Relaxed structures: FeCuO3

Films of FeCuO3 with (0001) faces were cut to different thicknesses. Each has the bulk's composition, and bare surfaces. Indices refer to the conventional cell of the ordered crystal (R-3). The in-plane lattice was held at the bulk's, and all atoms relaxed.

The (0001) surface of FeCuO3 (R-3), 4.5 Å film, spin-polarized, not the ground state, relaxed in r2SCAN:
10
Lattice="4.8445 0 0 -2.4222 4.1954 0 0 0 16.8232" pbc="T T F"
Cu 2.422 1.398 6.909
O -0.626 1.398 7.373
O 1.524 2.954 7.373
O -0.898 4.038 7.373
Fe 0 0 8.412
Fe 0 2.797 8.412
O 0.626 1.398 9.45
O -1.524 2.954 9.45
O 0.898 4.038 9.45
Cu 2.422 1.398 9.914

The (0001) surface of FeCuO3 (R-3), 4.5 Å film, spin-polarized, not the ground state, relaxed in PBEsol:
10
Lattice="4.8382 0 0 -2.4191 4.19 0 0 0 16.8232" pbc="T T F"
Cu 2.419 1.397 6.947
O -0.626 1.397 7.373
O 1.522 2.95 7.373
O -0.897 4.034 7.373
Fe 0 0 8.412
Fe 0 2.793 8.412
O 0.626 1.397 9.45
O -1.522 2.95 9.45
O 0.897 4.034 9.45
Cu 2.419 1.397 9.876

The (0001) surface of FeCuO3 (R-3), 9.1 Å film, spin-polarized, not the ground state, relaxed in r2SCAN:
20
Lattice="4.8445 0 0 -2.4222 4.1954 0 0 0 21.3642" pbc="T T F"
Cu 2.422 1.398 6.921
O -0.615 1.379 7.339
O 1.535 2.974 7.339
O -0.92 4.038 7.339
Fe 0 2.797 8.305
Fe 0 0 8.435
O 0.667 1.436 9.424
O -1.512 2.9 9.424
O 0.845 4.055 9.424
Cu 2.422 1.398 10.304
Cu 0 2.797 11.06
O 1.577 0.14 11.94
O 3.935 1.296 11.94
O 1.755 2.759 11.94
Fe 0 0 12.929
Fe 2.422 1.398 13.059
O 3.343 0.157 14.025
O 0.887 1.222 14.025
O 3.037 2.816 14.025
Cu 0 2.797 14.443

The (0001) surface of FeCuO3 (R-3), 9.1 Å film, spin-polarized, not the ground state, relaxed in PBEsol:
20
Lattice="4.8382 0 0 -2.4191 4.19 0 0 0 21.3642" pbc="T T F"
Cu 2.419 1.397 6.973
O -0.618 1.375 7.362
O 1.538 2.967 7.362
O -0.919 4.038 7.362
Fe 0 2.793 8.318
Fe 0 0 8.463
O 0.665 1.435 9.44
O -1.508 2.896 9.44
O 0.843 4.048 9.44
Cu 2.419 1.397 10.313
Cu 0 2.793 11.052
O 1.576 0.142 11.924
O 3.928 1.294 11.924
O 1.754 2.755 11.924
Fe 0 0 12.901
Fe 2.419 1.397 13.046
O 3.339 0.152 14.002
O 0.882 1.223 14.002
O 3.037 2.815 14.002
Cu 0 2.793 14.391

The (0001) surface of FeCuO3 (R-3), 13.6 Å film, spin-polarized, not the ground state, relaxed in r2SCAN:
30
Lattice="4.8445 0 0 -2.4222 4.1954 0 0 0 25.9053" pbc="T T F"
Cu 2.422 1.398 6.905
O -0.614 1.379 7.323
O 1.535 2.974 7.323
O -0.921 4.038 7.323
Fe 0 2.797 8.291
Fe 0 0 8.417
O 0.667 1.435 9.409
O -1.513 2.9 9.409
O 0.845 4.056 9.409
Cu 2.422 1.398 10.297
Cu 0 2.797 11.047
O 1.585 0.157 11.908
O 3.916 1.294 11.908
O 1.766 2.745 11.908
Fe 0 0 12.83
Fe 2.422 1.398 13.075
O 3.35 0.104 13.998
O 0.837 1.242 13.998
O 3.079 2.849 13.998
Cu 0 2.797 14.858
Cu 0 0 15.608
O -0.845 1.538 16.496
O 1.513 2.694 16.496
O -0.667 4.159 16.496
Fe 2.422 1.398 17.488
Fe 0 2.797 17.614
O 3.037 0.02 18.583
O 0.921 1.556 18.583
O 3.309 2.62 18.583
Cu 0 0 19

The (0001) surface of FeCuO3 (R-3), 13.6 Å film, spin-polarized, not the ground state, relaxed in PBEsol:
30
Lattice="4.8382 0 0 -2.4191 4.19 0 0 0 25.9053" pbc="T T F"
Cu 2.419 1.397 6.974
O -0.618 1.375 7.363
O 1.537 2.967 7.363
O -0.919 4.038 7.363
Fe 0 2.793 8.323
Fe 0 0 8.459
O 0.665 1.435 9.441
O -1.509 2.896 9.441
O 0.844 4.049 9.441
Cu 2.419 1.397 10.324
Cu 0 2.793 11.05
O 1.586 0.155 11.913
O 3.91 1.296 11.913
O 1.761 2.738 11.913
Fe 0 0 12.817
Fe 2.419 1.397 13.088
O 3.347 0.101 13.992
O 0.833 1.241 13.992
O 3.078 2.848 13.992
Cu 0 2.793 14.855
Cu 0 0 15.582
O -0.844 1.538 16.464
O 1.509 2.69 16.464
O -0.665 4.152 16.464
Fe 2.419 1.397 17.446
Fe 0 2.793 17.583
O 3.037 0.021 18.542
O 0.919 1.549 18.542
O 3.301 2.62 18.542
Cu 0 0 18.931

The (0001) surface of FeCuO3 (R-3), 18.2 Å film, spin-polarized, not the ground state, relaxed in r2SCAN:
40
Lattice="4.8445 0 0 -2.4222 4.1954 0 0 0 30.4464" pbc="T T F"
Cu 2.422 1.398 6.893
O -0.615 1.379 7.309
O 1.535 2.974 7.309
O -0.92 4.038 7.309
Fe 0 2.797 8.278
Fe 0 0 8.403
O 0.668 1.436 9.393
O -1.513 2.899 9.393
O 0.844 4.056 9.393
Cu 2.422 1.398 10.284
Cu 0 2.797 11.033
O 1.585 0.156 11.894
O 3.917 1.294 11.894
O 1.765 2.745 11.894
Fe 0 0 12.816
Fe 2.422 1.398 13.059
O 3.35 0.104 13.98
O 0.837 1.242 13.98
O 3.08 2.849 13.98
Cu 0 2.797 14.854
Cu 0 0 15.592
O -0.837 1.555 16.466
O 1.495 2.693 16.466
O -0.657 4.143 16.466
Fe 2.422 1.398 17.387
Fe 0 2.797 17.63
O 3.079 0.052 18.553
O 0.928 1.503 18.553
O 3.26 2.641 18.553
Cu 0 0 19.414
Cu 2.422 1.398 20.162
O -0.668 1.361 21.053
O 1.578 2.936 21.053
O -0.91 4.094 21.053
Fe 0 2.797 22.044
Fe 0 0 22.169
O 0.615 1.418 23.137
O -1.502 2.954 23.137
O 0.887 4.019 23.137
Cu 2.422 1.398 23.554

The (0001) surface of FeCuO3 (R-3), 18.2 Å film, spin-polarized, not the ground state, relaxed in PBEsol:
40
Lattice="4.8382 0 0 -2.4191 4.19 0 0 0 30.4464" pbc="T T F"
Cu 2.419 1.397 6.973
O -0.618 1.375 7.36
O 1.537 2.967 7.36
O -0.919 4.037 7.36
Fe 0 2.793 8.32
Fe 0 0 8.459
O 0.666 1.435 9.439
O -1.509 2.895 9.439
O 0.843 4.05 9.439
Cu 2.419 1.397 10.322
Cu 0 2.793 11.049
O 1.586 0.154 11.913
O 3.912 1.296 11.913
O 1.76 2.739 11.913
Fe 0 0 12.82
Fe 2.419 1.397 13.084
O 3.345 0.1 13.992
O 0.833 1.243 13.992
O 3.079 2.847 13.992
Cu 0 2.793 14.867
Cu 0 0 15.579
O -0.833 1.55 16.454
O 1.493 2.693 16.454
O -0.66 4.136 16.454
Fe 2.419 1.397 17.362
Fe 0 2.793 17.626
O 3.078 0.054 18.534
O 0.927 1.497 18.534
O 3.252 2.639 18.534
Cu 0 0 19.397
Cu 2.419 1.397 20.124
O -0.666 1.358 21.008
O 1.576 2.934 21.008
O -0.91 4.088 21.008
Fe 0 2.793 21.987
Fe 0 0 22.127
O 0.618 1.418 23.086
O -1.5 2.946 23.086
O 0.882 4.016 23.086
Cu 2.419 1.397 23.474
